Relaxed surfaces of Ta4B4SiAl (P2/c)

Miller indices refer to the conventional cell with roughly a = 4.5 Å, b = 11.3 Å, c = 4.5 Å, beta = 92.4°. A slab's termination, or an adsorbate's site, needn't be the most stable one. Unless it was free, the lattice is the bulk crystal's, which may come from another functional.

A (010) slab (4 Al, 16 B, 4 Si and 16 Ta atoms), relaxed in r2SCAN with the first 16 atoms held:
40
Lattice="6.2721 0 0 0.0116 6.5945 0 0 0 26.1904" pbc="T T F"
B 2.356 2.473 11.074
B 5.492 2.473 11.105
B 2.362 5.77 11.105
B 5.498 5.77 11.074
B 0.79 2.477 12.052
B 3.922 2.469 12.052
B 0.792 5.766 12.052
B 3.932 5.774 12.052
Ta 2.354 0.827 12.812
Ta 5.489 0.822 12.812
Ta 2.359 4.119 12.812
Ta 5.495 4.124 12.812
Ta 0.788 2.47 14.642
Ta 3.925 2.475 14.642
Ta 0.794 5.773 14.642
Ta 3.93 5.768 14.642
Al 3.927 4.122 7.123
Al 2.442 2.525 8.526
Al 5.412 5.718 8.526
Si 5.37 2.586 8.784
Si 2.485 5.658 8.784
Ta 0.785 0.824 10.197
Ta 3.921 0.824 10.281
Ta 0.791 4.122 10.282
Ta 3.927 4.122 10.372
B 2.348 0.825 15.385
B 5.495 0.824 15.385
B 2.359 4.122 15.376
B 5.495 4.121 15.376
B 0.785 0.824 16.382
B 3.921 0.824 16.365
B 0.791 4.122 16.351
B 3.927 4.122 16.403
Ta 2.368 2.487 17.173
Ta 5.481 2.487 17.179
Ta 2.374 5.756 17.179
Ta 5.486 5.756 17.173
Si 3.921 0.824 18.53
Si 0.791 4.122 18.507
Al 0.785 0.824 18.692

A (010) slab (2 Al, 8 B, 2 Si and 8 Ta atoms), relaxed in r2SCAN:
20
Lattice="4.5465 0 0 -0.2281 4.5487 0 0 0 24.9275" pbc="T T F"
Al -0.171 3.412 7.405
Si 2.216 1.137 7.654
Ta -0.057 1.137 9.027
Ta 2.102 3.412 9.018
B 2.216 1.137 9.82
B -0.171 3.412 9.793
B 3.297 2.276 10.812
B 0.907 4.547 10.812
Ta 1.022 2.275 11.557
Ta 3.182 4.548 11.557
Ta 1.136 0.001 13.37
Ta 3.296 2.273 13.37
B 3.411 0.002 14.116
B 1.021 2.272 14.116
B -0.057 1.137 15.134
B 2.102 3.412 15.108
Ta 2.216 1.137 15.91
Ta -0.171 3.412 15.9
Si 2.102 3.412 17.273
Al -0.057 1.137 17.523
